Relaxed structures from a DFT study of Ru on Pt's site in free-standing monolayer 1T-PtSe2

They can include metastable forms and reference structures, such as a clean host or a free molecule. Learned potentials proposed many of the starting structures, and made any amorphous part.

A slab (Pt24RuSe50, charge -2), relaxed in r2SCAN+rVV10:
75
Lattice="18.4222 0 0 -9.2111 15.9541 0 0 0 19" pbc="T T F"
Se 0 10.636 8.145
Se 1.844 1.064 8.198
Se 5.548 1.081 8.175
Se 9.211 1.082 8.178
Se 12.875 1.081 8.174
Se 16.579 1.064 8.198
Se 0 4.245 8.177
Se 3.71 4.264 8.175
Se 7.377 4.259 8.199
Se 11.046 4.259 8.199
Se 14.713 4.264 8.175
Se -1.851 7.437 8.16
Se 1.852 7.437 8.16
Se 5.542 7.436 8.178
Se 9.211 7.436 8.199
Se 12.88 7.436 8.178
Se -3.696 10.632 8.159
Se 3.696 10.632 8.159
Se 7.374 10.609 8.175
Se 11.049 10.609 8.175
Se -5.535 13.832 8.176
Se -1.844 13.839 8.159
Se 1.845 13.839 8.159
Se 5.535 13.832 8.176
Se 9.211 13.825 8.197
Ru 0 0 9.496
Pt 3.688 0 9.5
Pt 7.374 0 9.5
Pt 11.049 0 9.5
Pt 14.735 0 9.499
Pt -1.844 3.193 9.5
Pt 1.844 3.193 9.5
Pt 5.524 3.189 9.516
Pt 9.211 3.191 9.524
Pt 12.899 3.189 9.515
Pt -3.686 6.385 9.5
Pt 0 6.379 9.484
Pt 3.687 6.385 9.5
Pt 7.369 6.382 9.524
Pt 11.053 6.382 9.524
Pt -5.524 9.569 9.5
Pt -1.842 9.573 9.476
Pt 1.842 9.573 9.476
Pt 5.525 9.569 9.5
Pt 9.211 9.576 9.516
Pt -7.367 12.761 9.499
Pt -3.687 12.765 9.484
Pt 0 12.763 9.476
Pt 3.687 12.765 9.484
Pt 7.368 12.761 9.499
Se 0 2.126 10.8
Se 3.676 2.122 10.824
Se 7.367 2.115 10.841
Se 11.056 2.115 10.84
Se 14.746 2.122 10.823
Se -1.837 5.346 10.826
Se 1.838 5.346 10.826
Se 5.515 5.322 10.841
Se 12.907 5.322 10.84
Se -3.669 8.518 10.821
Se 0 8.518 10.801
Se 3.669 8.518 10.821
Se 7.36 8.517 10.84
Se 11.063 8.517 10.84
Se -5.5 11.69 10.825
Se -1.834 11.695 10.8
Se 1.835 11.695 10.8
Se 5.501 11.69 10.825
Se 9.211 11.71 10.823
Se -7.369 14.891 10.8
Se -3.663 14.872 10.826
Se 0 14.872 10.821
Se 3.663 14.873 10.825
Se 7.37 14.891 10.8
Se 9.211 5.318 10.855

A slab (Pt24RuSe50, charge -2), relaxed in HSE06:
75
Lattice="18.4601 0 0 -9.23 15.9869 0 0 0 19" pbc="T T F"
Se 1.852 1.069 8.222
Se 5.56 1.085 8.198
Se 9.23 1.087 8.202
Se 12.9 1.085 8.197
Se 16.609 1.069 8.221
Se 0 4.25 8.203
Se 3.719 4.272 8.198
Se 7.393 4.268 8.228
Se 11.068 4.268 8.228
Se 14.741 4.272 8.198
Se 5.556 7.45 8.202
Se 12.904 7.45 8.202
Se -1.857 7.451 8.178
Se 1.857 7.451 8.178
Se 9.23 7.45 8.228
Se 7.39 10.629 8.198
Se 11.071 10.629 8.198
Se -3.706 10.653 8.178
Se 0 10.658 8.16
Se 3.706 10.653 8.178
Se -5.55 13.862 8.202
Se -1.849 13.87 8.178
Se 1.849 13.87 8.178
Se 5.55 13.862 8.201
Se 9.23 13.85 8.222
Ru 0 0 9.499
Pt 3.695 0 9.501
Pt 7.388 0 9.5
Pt 11.072 0 9.5
Pt 14.765 0 9.5
Pt -1.847 3.2 9.501
Pt 1.848 3.2 9.501
Pt 5.536 3.196 9.519
Pt 9.23 3.198 9.53
Pt 12.925 3.196 9.519
Pt -3.694 6.398 9.5
Pt 0 6.392 9.482
Pt 3.694 6.398 9.5
Pt 7.384 6.395 9.53
Pt 11.076 6.395 9.53
Pt -5.536 9.588 9.5
Pt -1.846 9.592 9.47
Pt 1.846 9.592 9.47
Pt 5.536 9.588 9.5
Pt 9.23 9.595 9.519
Pt -7.383 12.787 9.5
Pt -3.694 12.791 9.481
Pt 0 12.789 9.47
Pt 3.694 12.791 9.481
Pt 7.383 12.787 9.5
Se 0 2.138 10.781
Se 3.681 2.125 10.799
Se 7.382 2.117 10.822
Se 11.079 2.117 10.822
Se 14.78 2.124 10.798
Se 5.525 5.334 10.822
Se 9.23 5.329 10.84
Se 12.936 5.334 10.822
Se -1.84 5.359 10.803
Se 1.841 5.36 10.804
Se -3.674 8.536 10.798
Se 0 8.537 10.772
Se 3.674 8.537 10.798
Se 7.373 8.535 10.822
Se 11.087 8.535 10.822
Se -5.509 11.713 10.803
Se -1.837 11.719 10.772
Se 1.838 11.719 10.772
Se 5.509 11.713 10.803
Se 9.23 11.737 10.799
Se -7.38 14.918 10.78
Se -3.668 14.901 10.803
Se 0 14.9 10.798
Se 3.669 14.902 10.802
Se 7.378 14.918 10.78

A slab (Pt24RuSe50, charge +2), relaxed in HSE06:
75
Lattice="18.4601 0 0 -9.23 15.9869 0 0 0 19" pbc="T T F"
Se 9.214 1.05 8.009
Se 13.005 1.034 8.028
Se 1.801 1.063 7.96
Se 7.374 4.25 8.002
Se 11.112 4.246 8.011
Se 14.84 4.215 8.027
Se 0.011 4.255 7.982
Se 3.685 4.273 7.989
Se -1.838 7.47 8.001
Se 1.843 7.47 8.011
Se 5.53 7.469 8.007
Se 9.24 7.48 8.002
Se 12.931 7.488 8.009
Se -3.705 10.697 8.02
Se -0.007 10.666 8.018
Se 3.686 10.661 8.011
Se 7.375 10.664 7.99
Se 11.047 10.777 8.05
Se 1.846 13.849 8.001
Se -5.59 13.889 8.041
Se -1.883 13.852 8.02
Se 5.556 13.855 7.984
Se 9.212 13.901 7.959
Se 16.874 0.919 8.095
Se 5.423 1.036 8.05
Pt 7.344 0.008 9.31
Pt 11.098 0.003 9.293
Pt -1.764 3.126 9.324
Pt 1.846 3.183 9.277
Pt 5.52 3.195 9.306
Pt 9.24 3.193 9.3
Pt 12.968 3.175 9.318
Pt -3.681 6.381 9.294
Pt -0.001 6.389 9.3
Pt 3.689 6.397 9.307
Pt 7.388 6.395 9.296
Pt 11.087 6.394 9.3
Pt -1.858 9.6 9.31
Pt 1.841 9.599 9.317
Pt 5.538 9.598 9.308
Pt 9.226 9.613 9.306
Pt 12.898 9.628 9.311
Pt -3.722 12.811 9.339
Pt -0.009 12.802 9.31
Pt 3.701 12.799 9.3
Pt 7.401 12.802 9.279
Pt 5.646 15.958 9.325
Pt 3.569 0 9.393
Pt -7.443 12.901 9.391
Ru -8.789 15.735 9.519
Se 0.083 2.017 10.608
Se 7.379 2.144 10.608
Se 11.095 2.132 10.599
Se 14.831 2.1 10.627
Se -1.84 5.286 10.584
Se 1.842 5.301 10.596
Se 5.547 5.321 10.595
Se 9.241 5.326 10.594
Se 12.934 5.318 10.599
Se -3.721 8.525 10.587
Se -0.015 8.521 10.608
Se 3.696 8.527 10.612
Se 7.398 8.527 10.595
Se 11.066 8.53 10.608
Se -1.866 11.74 10.619
Se 1.847 11.745 10.608
Se 5.564 11.746 10.597
Se -5.588 11.754 10.638
Se 3.736 14.943 10.585
Se 7.529 14.912 10.61
Se -3.74 14.954 10.639
Se -0.009 14.954 10.586
Se 3.66 2.16 10.654
Se 9.194 11.741 10.655
Se -7.245 14.842 11.041

A slab (Pt24RuSe50, charge +1, net moment 1 μB), relaxed in HSE06:
75
Lattice="18.4601 0 0 -9.23 15.9869 0 0 0 19" pbc="T T F"
Se 1.805 1.152 7.998
Se 5.405 1.025 8.148
Se 9.201 1.033 8.126
Se 12.987 1.029 8.131
Se 7.375 4.231 8.107
Se 11.097 4.221 8.115
Se 14.814 4.223 8.113
Se 0.005 4.294 8.072
Se 3.709 4.298 8.071
Se 9.241 7.44 8.1
Se 12.933 7.448 8.1
Se -1.836 7.473 8.102
Se 1.858 7.486 8.106
Se 5.55 7.469 8.106
Se -3.697 10.676 8.122
Se 0.003 10.671 8.115
Se 3.709 10.666 8.115
Se 7.399 10.654 8.113
Se 11.072 10.675 8.128
Se -5.601 13.846 8.14
Se -1.883 13.85 8.118
Se 5.594 13.85 8.112
Se 9.278 13.847 8.097
Se 1.858 13.85 8.109
Se 16.819 0.985 8.184
Pt -1.78 3.168 9.406
Pt 1.851 3.234 9.355
Pt 5.511 3.187 9.403
Pt 9.231 3.173 9.413
Pt 12.961 3.169 9.418
Pt -3.673 6.374 9.395
Pt 0.01 6.411 9.399
Pt 3.702 6.412 9.403
Pt 7.39 6.376 9.4
Pt 11.09 6.366 9.401
Pt -1.846 9.6 9.412
Pt 1.855 9.61 9.415
Pt 5.554 9.596 9.416
Pt 9.238 9.567 9.41
Pt 12.922 9.578 9.412
Pt -3.722 12.793 9.435
Pt -0.005 12.802 9.409
Pt 3.72 12.8 9.407
Pt 7.431 12.786 9.416
Pt -1.909 15.982 9.417
Pt 1.865 15.981 9.409
Pt 5.651 15.97 9.424
Pt 11.068 12.761 9.485
Ru -8.836 15.891 9.52
Pt -5.715 15.98 9.455
Se 0.089 2.11 10.704
Se 7.359 2.129 10.716
Se 11.094 2.122 10.711
Se 14.835 2.116 10.717
Se 3.635 2.157 10.722
Se -1.826 5.313 10.694
Se 1.854 5.335 10.696
Se 5.541 5.314 10.695
Se 9.24 5.307 10.702
Se 12.944 5.308 10.702
Se -3.691 8.506 10.698
Se 0.003 8.537 10.711
Se 3.702 8.536 10.716
Se 7.398 8.503 10.705
Se 11.085 8.492 10.709
Se -1.856 11.738 10.718
Se 5.568 11.736 10.715
Se 1.856 11.751 10.707
Se -3.794 14.945 10.716
Se -0.024 14.944 10.695
Se 3.742 14.939 10.696
Se 7.538 14.93 10.689
Se -5.537 11.685 10.754
Se 9.223 11.676 10.755
Se -7.349 14.777 11.002

A slab (Pt24RuSe50, net moment 2 μB), relaxed in HSE06:
75
Lattice="18.4601 0 0 -9.23 15.9869 0 0 0 19" pbc="T T F"
Se 1.845 1.079 8.17
Se 5.527 1.061 8.204
Se 9.231 1.059 8.21
Se 12.936 1.062 8.205
Se 16.612 1.087 8.163
Se -0.001 4.267 8.207
Se 3.69 4.264 8.201
Se 7.382 4.26 8.202
Se 11.074 4.261 8.2
Se 14.766 4.268 8.199
Se -1.844 7.463 8.212
Se 1.844 7.463 8.213
Se 5.535 7.462 8.206
Se 9.229 7.459 8.201
Se 12.923 7.462 8.204
Se -3.69 10.659 8.212
Se 0.001 10.66 8.214
Se 3.692 10.661 8.213
Se 7.382 10.659 8.205
Se 11.079 10.656 8.203
Se 9.232 13.84 8.196
Se -5.539 13.851 8.209
Se -1.847 13.853 8.209
Se 1.851 13.854 8.21
Se 5.543 13.855 8.21
Ru -0.003 0.005 9.492
Pt 7.375 -0.001 9.508
Pt 11.087 0 9.509
Pt 14.784 0.003 9.507
Pt 1.844 3.198 9.504
Pt 5.534 3.195 9.502
Pt 9.229 3.195 9.505
Pt 12.923 3.198 9.501
Pt 16.61 3.2 9.503
Pt -3.692 6.394 9.508
Pt -0.001 6.395 9.516
Pt 3.69 6.392 9.509
Pt 7.383 6.393 9.504
Pt 11.075 6.394 9.503
Pt -5.538 9.593 9.51
Pt -1.845 9.593 9.515
Pt 1.847 9.593 9.516
Pt 5.539 9.593 9.511
Pt 9.23 9.591 9.503
Pt -7.381 12.788 9.51
Pt -3.693 12.789 9.514
Pt 0.002 12.792 9.513
Pt 3.696 12.791 9.515
Pt 7.385 12.788 9.513
Pt -5.552 15.984 9.504
Se -0.006 2.144 10.819
Se 3.687 2.13 10.805
Se 7.38 2.132 10.808
Se 11.079 2.133 10.808
Se 14.77 2.135 10.804
Se -1.849 5.328 10.815
Se 1.846 5.325 10.814
Se 5.538 5.324 10.806
Se 9.229 5.327 10.805
Se 12.92 5.326 10.805
Se -3.693 8.525 10.814
Se 0.001 8.527 10.818
Se 3.694 8.524 10.814
Se 7.386 8.524 10.808
Se 11.074 8.524 10.807
Se -5.537 11.722 10.816
Se -1.845 11.727 10.817
Se 1.848 11.727 10.817
Se 5.54 11.723 10.818
Se 9.232 11.721 10.809
Se -7.39 14.908 10.836
Se -3.706 14.925 10.81
Se 0.001 14.928 10.809
Se 3.709 14.927 10.811
Se 7.392 14.911 10.837

A slab (Pt24RuSe50, net moment 2 μB), relaxed in HSE06:
75
Lattice="18.4601 0 0 -9.23 15.9869 0 0 0 19" pbc="T T F"
Se 1.86 1.093 8.102
Se 5.51 1.056 8.148
Se 9.232 1.059 8.138
Se 12.952 1.057 8.142
Se 14.794 4.247 8.143
Se 0.013 4.263 8.136
Se 3.71 4.275 8.123
Se 7.397 4.256 8.13
Se 11.097 4.255 8.139
Se -1.838 7.462 8.134
Se 1.855 7.463 8.135
Se 5.549 7.457 8.128
Se 9.246 7.458 8.13
Se 12.932 7.468 8.138
Se 7.386 10.641 8.123
Se -3.693 10.672 8.143
Se 0.002 10.66 8.137
Se 3.698 10.655 8.135
Se 11.074 10.692 8.148
Se 5.549 13.85 8.136
Se 9.216 13.835 8.101
Se -1.855 13.854 8.143
Se 1.852 13.853 8.134
Se 16.702 1.019 8.184
Se -5.549 13.866 8.161
Pt 7.376 0.001 9.44
Pt -1.813 3.177 9.445
Pt 1.863 3.206 9.428
Pt 5.545 3.199 9.432
Pt 9.243 3.193 9.437
Pt 12.946 3.188 9.443
Pt -3.679 6.388 9.435
Pt 0.009 6.395 9.436
Pt 3.702 6.399 9.434
Pt 7.396 6.391 9.43
Pt 11.09 6.391 9.437
Pt -5.54 9.604 9.441
Pt -1.844 9.594 9.438
Pt 1.85 9.594 9.437
Pt 5.543 9.587 9.434
Pt 9.236 9.591 9.432
Pt 0.002 12.792 9.438
Pt 3.7 12.787 9.436
Pt 7.388 12.776 9.427
Pt 1.862 15.985 9.435
Pt 5.575 15.974 9.444
Pt 3.678 0.005 9.47
Pt -7.393 12.805 9.469
Pt -3.696 12.796 9.455
Ru -9.075 15.901 9.508
Se 0.048 2.12 10.742
Se 3.698 2.148 10.746
Se 7.391 2.134 10.74
Se 11.092 2.127 10.74
Se 14.797 2.118 10.744
Se -1.833 5.322 10.737
Se 1.858 5.337 10.74
Se 5.55 5.328 10.73
Se 9.243 5.325 10.735
Se 12.937 5.323 10.74
Se -3.693 8.525 10.733
Se 0.002 8.528 10.738
Se 3.696 8.528 10.741
Se 7.394 8.521 10.73
Se 11.081 8.525 10.74
Se -1.844 11.726 10.745
Se 1.849 11.727 10.738
Se 5.54 11.715 10.739
Se 9.222 11.716 10.745
Se 0.003 14.928 10.733
Se 3.707 14.919 10.736
Se 7.421 14.891 10.741
Se -5.545 11.73 10.757
Se -3.697 14.929 10.757
Se -7.327 14.891 10.899

A slab (Pt24RuSe50, charge -1, net moment 1 μB), relaxed in HSE06:
75
Lattice="18.4601 0 0 -9.23 15.9869 0 0 0 19" pbc="T T F"
Se 1.868 1.074 8.203
Se 5.554 1.072 8.196
Se 9.235 1.072 8.199
Se 12.915 1.072 8.196
Se 16.603 1.072 8.202
Se 0.005 4.256 8.202
Se 3.711 4.267 8.196
Se 7.393 4.263 8.21
Se 11.077 4.262 8.21
Se 14.759 4.266 8.196
Se -1.846 7.454 8.19
Se 1.856 7.454 8.191
Se 5.551 7.454 8.199
Se 9.235 7.453 8.209
Se 12.919 7.453 8.199
Se 7.39 10.64 8.196
Se 11.079 10.64 8.196
Se -3.693 10.653 8.19
Se 0.005 10.655 8.182
Se 3.703 10.653 8.191
Se 9.234 13.833 8.202
Se -5.537 13.855 8.202
Se -1.842 13.859 8.19
Se 1.852 13.859 8.19
Se 5.547 13.854 8.202
Pt -1.842 3.197 9.499
Pt 1.853 3.198 9.5
Pt 5.543 3.195 9.507
Pt 9.235 3.195 9.512
Pt 12.927 3.195 9.507
Pt -3.688 6.393 9.5
Pt 0.005 6.392 9.493
Pt 3.698 6.394 9.501
Pt 7.389 6.392 9.512
Pt 11.081 6.392 9.512
Pt -5.533 9.588 9.5
Pt -1.841 9.59 9.488
Pt 1.85 9.59 9.488
Pt 5.542 9.588 9.501
Pt 9.235 9.589 9.506
Pt -7.378 12.783 9.5
Pt -3.687 12.787 9.494
Pt 0.005 12.787 9.488
Pt 3.697 12.787 9.494
Pt 7.387 12.784 9.5
Ru -9.225 15.984 9.497
Pt -5.53 15.984 9.5
Pt -1.84 15.984 9.501
Pt 1.849 15.984 9.5
Pt 5.54 15.984 9.5
Se 0.006 2.147 10.796
Se 3.693 2.127 10.798
Se 7.388 2.123 10.81
Se 11.082 2.123 10.81
Se 14.777 2.127 10.798
Se -1.839 5.34 10.804
Se 1.849 5.342 10.805
Se 5.537 5.329 10.81
Se 9.235 5.326 10.818
Se 12.933 5.328 10.81
Se -3.679 8.528 10.801
Se 0.004 8.528 10.79
Se 3.688 8.529 10.802
Se 7.384 8.527 10.81
Se 11.086 8.527 10.81
Se -5.52 11.715 10.804
Se -1.838 11.719 10.79
Se 1.846 11.719 10.791
Se 5.529 11.715 10.805
Se 9.235 11.725 10.798
Se -7.364 14.909 10.797
Se -3.676 14.909 10.805
Se 0.005 14.909 10.802
Se 3.686 14.91 10.804
Se 7.374 14.909 10.796

A slab (Pt24RuSe50, charge +2), relaxed in rev-vdW-DF2:
75
Lattice="18.5935 0 0 -9.2967 16.1024 0 0 0 19" pbc="T T F"
Se 16.584 1.161 7.95
Se 13.05 1.049 8.33
Se 0.038 4.281 8.309
Se 14.913 4.277 8.33
Se 5.608 13.929 8.309
Se -5.645 13.994 8.331
Se 1.712 1.088 8.364
Se 5.536 1.06 8.38
Se 9.301 1.05 8.381
Se 3.696 4.277 8.368
Se 7.435 4.279 8.363
Se 11.171 4.285 8.352
Se -1.852 7.513 8.353
Se 1.845 7.516 8.367
Se 5.574 7.517 8.355
Se 9.309 7.524 8.364
Se 13.038 7.522 8.381
Se -0.013 10.743 8.361
Se 3.711 10.747 8.368
Se -3.735 10.75 8.359
Se 7.441 10.763 8.369
Se 11.147 10.778 8.38
Se 1.864 13.95 8.353
Se -1.881 13.962 8.359
Se 9.211 14.075 8.366
Ru 18.16 0.249 9.484
Pt 14.993 0.005 9.593
Pt 16.789 3.116 9.594
Pt 3.61 0.035 9.661
Pt 7.415 0.001 9.695
Pt 1.84 3.212 9.714
Pt 5.568 3.215 9.692
Pt 9.304 3.213 9.685
Pt 13.043 3.205 9.654
Pt -3.697 6.411 9.68
Pt 0.002 6.423 9.681
Pt 3.717 6.439 9.681
Pt 7.441 6.439 9.678
Pt 11.166 6.439 9.686
Pt -5.59 9.681 9.696
Pt -1.873 9.668 9.681
Pt 1.853 9.665 9.684
Pt 5.579 9.663 9.681
Pt 9.296 9.673 9.693
Pt -3.767 12.91 9.662
Pt -0.012 12.891 9.681
Pt 3.735 12.889 9.681
Pt 7.435 12.903 9.715
Pt 11.072 12.958 9.662
Pt 1.896 16.098 9.679
Se -7.674 15.165 10.923
Se 0.013 2.117 11.05
Se 3.7 2.149 11.031
Se 14.926 2.117 10.972
Se 7.435 2.155 11.015
Se 11.191 2.153 10.997
Se -1.833 5.264 10.962
Se 13.028 5.335 10.997
Se 1.867 5.37 11.023
Se 5.58 5.368 11.004
Se 9.302 5.364 11.001
Se -3.726 8.57 11.001
Se -0.013 8.577 11.003
Se 3.721 8.586 11.001
Se 7.438 8.585 11.005
Se 11.148 8.586 11.016
Se -1.897 11.831 10.992
Se 1.863 11.825 11.003
Se 5.579 11.801 11.023
Se 9.286 11.823 11.032
Se -5.646 11.862 10.98
Se 0.012 15.045 11.001
Se -3.799 15.061 10.98
Se 3.822 15.058 10.961
Se 7.47 15.033 11.05

A slab (Pt24RuSe50, charge +1, net moment 3 μB), relaxed in rev-vdW-DF2:
75
Lattice="18.5935 0 0 -9.2967 16.1024 0 0 0 19" pbc="T T F"
Se 16.67 1.109 8.062
Se 1.802 1.073 8.246
Se 5.571 1.076 8.238
Se 9.299 1.065 8.246
Se 13.024 1.065 8.216
Se 0.012 4.29 8.228
Se 7.432 4.293 8.245
Se 11.155 4.294 8.231
Se 14.886 4.29 8.215
Se -1.851 7.51 8.241
Se 9.296 7.519 8.244
Se 13.025 7.515 8.246
Se -3.722 10.738 8.24
Se 0 10.735 8.245
Se 11.153 10.737 8.236
Se 7.443 10.751 8.249
Se 5.587 13.947 8.228
Se -5.598 13.967 8.23
Se -1.865 13.957 8.24
Se 1.867 13.951 8.241
Se 9.272 13.999 8.24
Se 3.708 4.283 8.251
Se 1.852 7.511 8.253
Se 5.569 7.521 8.256
Se 3.718 10.744 8.252
Pt 3.684 0.014 9.547
Pt 14.901 0.003 9.53
Ru 18.421 0.088 9.474
Pt 13.023 3.216 9.537
Pt 16.745 3.195 9.529
Pt 11.128 12.901 9.545
Pt 7.428 0.001 9.567
Pt 11.174 0 9.56
Pt 1.848 3.22 9.586
Pt 5.574 3.219 9.57
Pt 9.297 3.219 9.564
Pt -3.709 6.424 9.561
Pt -0.001 6.432 9.578
Pt 3.712 6.43 9.577
Pt 7.437 6.442 9.569
Pt 11.158 6.441 9.564
Pt -5.582 9.667 9.567
Pt -1.862 9.661 9.565
Pt 1.859 9.662 9.574
Pt 5.585 9.675 9.577
Pt 9.297 9.666 9.568
Pt -3.735 12.891 9.558
Pt -0.002 12.884 9.565
Pt 3.725 12.888 9.577
Pt 7.433 12.893 9.586
Se -7.528 15.078 10.825
Se -0.013 2.138 10.93
Se 3.711 2.145 10.899
Se 7.435 2.149 10.891
Se 14.889 2.139 10.865
Se 11.171 2.152 10.878
Se -1.854 5.331 10.883
Se 1.855 5.367 10.914
Se 5.579 5.365 10.901
Se 9.298 5.367 10.887
Se 13.019 5.351 10.878
Se -3.721 8.578 10.887
Se -0.004 8.584 10.897
Se 3.724 8.586 10.894
Se 7.441 8.591 10.9
Se 11.153 8.589 10.89
Se -5.602 11.825 10.878
Se -1.871 11.815 10.883
Se 1.86 11.814 10.897
Se 5.577 11.815 10.913
Se 9.295 11.816 10.899
Se -3.747 15.041 10.878
Se 0.006 15.036 10.886
Se 3.75 15.043 10.883
Se 7.432 15.044 10.938

A slab (Pt24RuSe50, net moment 2 μB), relaxed in rev-vdW-DF2:
75
Lattice="18.5935 0 0 -9.2967 16.1024 0 0 0 19" pbc="T T F"
Se 1.861 1.098 8.076
Se 5.543 1.07 8.121
Se 9.291 1.071 8.111
Se 13.041 1.066 8.115
Se 0.006 4.29 8.105
Se 3.731 4.309 8.1
Se 7.442 4.289 8.112
Se 11.169 4.286 8.118
Se 14.894 4.276 8.115
Se -1.859 7.515 8.102
Se 1.863 7.516 8.107
Se 5.582 7.512 8.109
Se 9.303 7.512 8.112
Se 13.015 7.521 8.111
Se -0.005 10.738 8.103
Se 3.719 10.731 8.107
Se 7.43 10.717 8.1
Se -3.73 10.751 8.108
Se 11.141 10.767 8.121
Se 9.276 13.941 8.077
Se -5.605 13.971 8.127
Se -1.879 13.958 8.108
Se 1.859 13.955 8.102
Se 5.585 13.952 8.106
Se 16.839 1.013 8.167
Pt 7.419 0.003 9.434
Pt 11.166 -0.001 9.428
Pt -1.828 3.193 9.437
Pt 1.867 3.226 9.423
Pt 5.574 3.222 9.433
Pt 9.303 3.217 9.439
Pt 13.035 3.209 9.442
Pt -3.713 6.433 9.428
Pt 0.001 6.439 9.428
Pt 3.72 6.446 9.435
Pt 7.441 6.439 9.436
Pt 11.162 6.438 9.439
Pt -1.867 9.665 9.425
Pt 1.854 9.664 9.43
Pt 5.574 9.658 9.436
Pt 9.294 9.664 9.434
Pt 13.004 9.676 9.434
Pt -3.734 12.891 9.445
Pt -0.007 12.887 9.425
Pt 3.721 12.882 9.428
Pt 7.437 12.873 9.423
Pt 5.617 16.089 9.437
Pt 3.687 0.005 9.467
Pt 11.136 12.907 9.467
Ru -9.108 15.994 9.501
Se 0.041 2.106 10.741
Se -3.727 8.588 10.746
Se -0.004 15.036 10.746
Se 7.494 15.014 10.742
Se 7.436 2.147 10.763
Se 11.166 2.141 10.761
Se 14.904 2.13 10.761
Se 3.711 2.161 10.77
Se -1.854 5.359 10.751
Se 1.858 5.376 10.76
Se 5.58 5.366 10.757
Se 9.304 5.363 10.763
Se 13.026 5.362 10.761
Se -0.009 8.591 10.751
Se 3.71 8.593 10.764
Se 7.44 8.587 10.757
Se 11.155 8.589 10.763
Se -5.59 11.815 10.772
Se -1.866 11.812 10.755
Se 1.852 11.815 10.751
Se 5.57 11.805 10.761
Se 9.281 11.808 10.77
Se -3.73 15.036 10.772
Se 3.729 15.029 10.751
Se -7.378 14.995 10.924

A slab (Pt24RuSe50, charge -2), relaxed in rev-vdW-DF2:
75
Lattice="18.5935 0 0 -9.2967 16.1024 0 0 0 19" pbc="T T F"
Se 0 10.735 8.144
Se 1.853 1.07 8.199
Se 5.598 1.091 8.175
Se 9.297 1.092 8.177
Se 12.996 1.091 8.174
Se 16.741 1.07 8.199
Se 0 4.283 8.175
Se 3.743 4.302 8.175
Se 7.444 4.298 8.199
Se 11.149 4.298 8.199
Se 14.85 4.302 8.175
Se -1.869 7.506 8.158
Se 1.869 7.506 8.158
Se 5.594 7.505 8.177
Se 9.297 7.507 8.199
Se 13 7.505 8.177
Se -3.731 10.731 8.158
Se 3.73 10.731 8.158
Se 7.442 10.709 8.174
Se 11.151 10.709 8.174
Se -5.588 13.961 8.174
Se -1.862 13.968 8.158
Se 1.862 13.968 8.158
Se 5.588 13.961 8.174
Se 9.297 13.963 8.199
Ru 0 0 9.496
Pt 3.722 0 9.5
Pt 7.442 0 9.5
Pt 11.152 0 9.5
Pt 14.872 0 9.499
Pt -1.861 3.223 9.5
Pt 1.861 3.223 9.5
Pt 5.575 3.219 9.517
Pt 9.297 3.221 9.524
Pt 13.019 3.219 9.516
Pt -3.721 6.445 9.5
Pt 0 6.437 9.483
Pt 3.721 6.445 9.5
Pt 7.438 6.441 9.524
Pt 11.156 6.441 9.524
Pt -5.576 9.658 9.5
Pt -1.859 9.662 9.476
Pt 1.859 9.661 9.476
Pt 5.576 9.658 9.5
Pt 9.297 9.665 9.517
Pt -7.436 12.879 9.499
Pt -3.722 12.884 9.483
Pt 0 12.882 9.475
Pt 3.722 12.884 9.483
Pt 7.436 12.879 9.499
Se 0 2.137 10.798
Se 3.709 2.141 10.826
Se 7.435 2.135 10.842
Se 11.159 2.135 10.842
Se 14.885 2.141 10.825
Se -1.854 5.394 10.826
Se 1.854 5.394 10.826
Se 5.566 5.372 10.842
Se 13.027 5.371 10.842
Se -3.703 8.597 10.822
Se 0 8.596 10.801
Se 3.703 8.597 10.822
Se 7.428 8.596 10.842
Se 11.165 8.596 10.842
Se -5.553 11.8 10.826
Se -1.852 11.804 10.801
Se 1.852 11.804 10.801
Se 5.553 11.8 10.825
Se 9.297 11.82 10.825
Se -7.446 15.034 10.798
Se -3.698 15.011 10.826
Se 0 15.011 10.822
Se 3.699 15.011 10.825
Se 7.446 15.034 10.798
Se 9.297 5.368 10.856
